Relaxed structures from a DFT study of perovskite CaTiO3 with 2 La for Ca and 1 Ca vacancy in 8 formula units; lowest arrangement found, stress-free

They can include metastable forms, forms that only their symmetry keeps from distorting, and reference structures, such as a clean host or a free molecule. Many lattices were held, and may come from another functional. Learned potentials proposed many of the starting structures, and made any amorphous part.

A crystal, started in the perovskite structure (Ca5La2Ti8O24), loosely relaxed in PBEsol with the lattice free:
{"group": "Pm", "cell": {"a": 7.647, "b": 7.641, "c": 7.675, "beta": 90.63}, "sites": [["Ca", "1a", 0.0194, 0, 0.4798], ["Ca", "1a", 0.5103, 0, 0.9802], ["Ca", "1b", 0.4778, 0.5, 0.5215], ["Ca", "1b", 0.478, 0.5, 0.0136], ["Ca", "1b", 0.973, 0.5, 0.5059], ["La", "1a", 0, 0, 0.982], ["La", "1b", 0.9828, 0.5, 0.0134], ["O", "1a", 0.2052, 0, 0.2243], ["O", "1a", 0.2718, 0, 0.7917], ["O", "1a", 0.7096, 0, 0.7371], ["O", "1a", 0.7946, 0, 0.2651], ["O", "1b", 0.2069, 0.5, 0.7142], ["O", "1b", 0.2976, 0.5, 0.2662], ["O", "1b", 0.7197, 0.5, 0.2036], ["O", "1b", 0.7928, 0.5, 0.7635], ["O", "2c", 0.0003, 0.2898, 0.2754], ["O", "2c", 0.2092, 0.2784, 0.9945], ["O", "2c", 0.2772, 0.2289, 0.4961], ["O", "2c", 0.4954, 0.2951, 0.7794], ["O", "2c", 0.4986, 0.2187, 0.1929], ["O", "2c", 0.7151, 0.2943, 0.4919], ["O", "2c", 0.7836, 0.2278, 0.9911], ["O", "2c", 0.9958, 0.2066, 0.7087], ["Ti", "2c", 0.2461, 0.2482, 0.7421], ["Ti", "2c", 0.2529, 0.2483, 0.2561], ["Ti", "2c", 0.7338, 0.2461, 0.2534], ["Ti", "2c", 0.7361, 0.2472, 0.7384]]}

A crystal, started in the perovskite structure (5 Ca, 2 La, 24 O and 8 Ti atoms), loosely relaxed in PBEsol with the lattice free:
39
Lattice="7.679 -0.0385 0.0007 -0.0384 7.6498 -0.0002 0.0007 -0.0003 7.6379" pbc="T T T"
La 7.605 0.006 0.008
Ca 3.72 0.186 0.009
O 1.717 1.632 0.008
O 6.159 2.114 0.007
Ca 7.563 3.975 0.013
O 5.651 5.477 0.005
O 2.048 6.064 0.007
O 5.462 -0.001 1.59
O 1.487 3.836 1.711
O 7.619 5.976 1.716
O 3.828 2.084 1.761
Ti 5.813 1.92 1.906
Ti 1.997 1.993 1.897
Ti 1.95 5.664 1.9
Ti 5.728 5.685 1.917
O 2.129 0.011 2.168
O 7.654 1.568 2.197
O 6.01 3.817 2.246
O 3.789 5.516 2.273
O 5.479 1.702 3.826
O 2.133 2.264 3.827
Ca 0.145 3.684 3.828
Ca 4.048 3.7 3.828
O 1.581 5.565 3.825
O 5.894 6.13 3.82
Ca 0.155 7.512 3.829
La 3.859 7.578 3.829
O 6.008 3.817 5.402
O 3.789 5.517 5.376
O 2.128 0.012 5.487
O 7.654 1.568 5.457
Ti 5.814 1.924 5.75
Ti 1.997 1.993 5.758
Ti 1.942 5.664 5.756
Ti 5.714 5.678 5.773
O 3.828 2.084 5.892
O 1.485 3.836 5.944
O 7.618 5.979 5.931
O 5.46 -0.001 6.057

A crystal, started in the perovskite structure (Ca5La2Ti8O24), loosely relaxed in PBEsol with the lattice free:
{"group": "Pmm2", "cell": {"a": 7.617, "b": 7.623, "c": 7.762}, "sites": [["Ca", "1a", 0, 0, 0.0092], ["Ca", "1a", 0, 0, 0.5527], ["Ca", "1b", 0, 0.5, 0.5228], ["Ca", "1d", 0.5, 0.5, 0.0426], ["Ca", "1d", 0.5, 0.5, 0.4958], ["La", "1b", 0, 0.5, 0.0236], ["La", "1c", 0.5, 0, 0.9822], ["O", "2e", 0.2129, 0, 0.787], ["O", "2e", 0.2727, 0, 0.1994], ["O", "2f", 0.2144, 0.5, 0.2739], ["O", "2f", 0.2789, 0.5, 0.6965], ["O", "2g", 0, 0.2285, 0.2006], ["O", "2g", 0, 0.2918, 0.7744], ["O", "2h", 0.5, 0.214, 0.7258], ["O", "2h", 0.5, 0.2857, 0.2743], ["O", "4i", 0.2035, 0.2222, 0.4961], ["O", "4i", 0.2827, 0.2874, 0.9917], ["Ti", "4i", 0.2483, 0.2422, 0.2687], ["Ti", "4i", 0.2558, 0.2544, 0.7534]]}

A crystal, started in the perovskite structure (Ca5La2Ti8O24), loosely relaxed in PBEsol with the lattice free:
{"group": "Pm", "cell": {"a": 7.631, "b": 7.641, "c": 7.726, "beta": 90.02}, "sites": [["Ca", "1a", 0.496, 0, 0.9633], ["Ca", "1a", 0.4965, 0, 0.5148], ["Ca", "1a", 0.998, 0, 0.9825], ["Ca", "1b", 0.9957, 0.5, 0.4557], ["Ca", "1b", 0.9963, 0.5, 0.995], ["La", "1a", 0.996, 0, 0.4905], ["La", "1b", 0.4963, 0.5, 0.0228], ["O", "1a", 0.2196, 0, 0.7348], ["O", "1a", 0.2771, 0, 0.3111], ["O", "1a", 0.7142, 0, 0.3104], ["O", "1a", 0.7713, 0, 0.7349], ["O", "1b", 0.207, 0.5, 0.2214], ["O", "1b", 0.2616, 0.5, 0.8086], ["O", "1b", 0.7299, 0.5, 0.8082], ["O", "1b", 0.7845, 0.5, 0.2212], ["O", "2c", 0.1951, 0.2745, 0.5127], ["O", "2c", 0.2853, 0.2178, 0.0149], ["O", "2c", 0.4955, 0.2211, 0.7317], ["O", "2c", 0.4957, 0.2875, 0.2852], ["O", "2c", 0.7052, 0.2186, 0.0146], ["O", "2c", 0.7961, 0.2743, 0.5126], ["O", "2c", 0.9953, 0.2043, 0.2299], ["O", "2c", 0.9956, 0.2618, 0.8086], ["Ti", "2c", 0.2447, 0.2572, 0.7441], ["Ti", "2c", 0.2537, 0.2467, 0.251], ["Ti", "2c", 0.7401, 0.2463, 0.25], ["Ti", "2c", 0.7483, 0.2572, 0.7442]]}

A crystal, started in the perovskite structure (Ca5La2Ti8O24), relaxed in PBEsol with the lattice free:
{"group": "Pmm2", "cell": {"a": 7.619, "b": 7.641, "c": 7.747}, "sites": [["Ca", "1a", 0, 0, 0.0507], ["Ca", "1a", 0, 0, 0.5101], ["Ca", "1b", 0, 0.5, 0.4783], ["Ca", "1d", 0.5, 0.5, 0.5402], ["Ca", "1d", 0.5, 0.5, 0.9977], ["La", "1c", 0.5, 0, 0.0156], ["La", "1c", 0.5, 0, 0.5213], ["O", "2e", 0.2273, 0, 0.7043], ["O", "2e", 0.2912, 0, 0.2707], ["O", "2f", 0.216, 0.5, 0.2266], ["O", "2f", 0.29, 0.5, 0.7744], ["O", "2g", 0, 0.2119, 0.2866], ["O", "2g", 0, 0.2791, 0.6933], ["O", "2h", 0.5, 0.2143, 0.7721], ["O", "2h", 0.5, 0.2778, 0.1965], ["O", "4i", 0.2225, 0.205, 0.9936], ["O", "4i", 0.2915, 0.2781, 0.4922], ["Ti", "4i", 0.238, 0.253, 0.7634], ["Ti", "4i", 0.2501, 0.2594, 0.2573]]}

A crystal, started in the perovskite structure (Ca5La2Ti8O24), relaxed in r2SCAN+rVV10 with the lattice free:
{"group": "Pmm2", "cell": {"a": 7.64, "b": 7.659, "c": 7.741}, "sites": [["Ca", "1a", 0, 0, 0.0468], ["Ca", "1a", 0, 0, 0.5091], ["Ca", "1b", 0, 0.5, 0.4791], ["Ca", "1d", 0.5, 0.5, 0.537], ["Ca", "1d", 0.5, 0.5, 0.9987], ["La", "1c", 0.5, 0, 0.0144], ["La", "1c", 0.5, 0, 0.5198], ["O", "2e", 0.2268, 0, 0.7064], ["O", "2e", 0.2884, 0, 0.2711], ["O", "2f", 0.2168, 0.5, 0.225], ["O", "2f", 0.2892, 0.5, 0.7747], ["O", "2g", 0, 0.2132, 0.2863], ["O", "2g", 0, 0.2792, 0.6952], ["O", "2h", 0.5, 0.2161, 0.7718], ["O", "2h", 0.5, 0.2774, 0.1999], ["O", "4i", 0.2228, 0.2064, 0.994], ["O", "4i", 0.2891, 0.279, 0.4925], ["Ti", "4i", 0.2377, 0.254, 0.7629], ["Ti", "4i", 0.2489, 0.2598, 0.2563]]}

A crystal, started in the perovskite structure (Ca5La2Ti8O24), relaxed in LDA with the lattice free:
{"group": "Pmm2", "cell": {"a": 7.556, "b": 7.58, "c": 7.651}, "sites": [["Ca", "1a", 0, 0, 0.0498], ["Ca", "1a", 0, 0, 0.5103], ["Ca", "1b", 0, 0.5, 0.4753], ["Ca", "1d", 0.5, 0.5, 0.5389], ["Ca", "1d", 0.5, 0.5, 0.9973], ["La", "1c", 0.5, 0, 0.0146], ["La", "1c", 0.5, 0, 0.5206], ["O", "2e", 0.2267, 0, 0.7054], ["O", "2e", 0.2909, 0, 0.2718], ["O", "2f", 0.2143, 0.5, 0.2269], ["O", "2f", 0.291, 0.5, 0.7752], ["O", "2g", 0, 0.2111, 0.2876], ["O", "2g", 0, 0.2799, 0.6913], ["O", "2h", 0.5, 0.215, 0.773], ["O", "2h", 0.5, 0.2787, 0.1974], ["O", "4i", 0.2223, 0.2046, 0.9949], ["O", "4i", 0.2919, 0.2783, 0.4938], ["Ti", "4i", 0.238, 0.2537, 0.7617], ["Ti", "4i", 0.2495, 0.259, 0.2558]]}
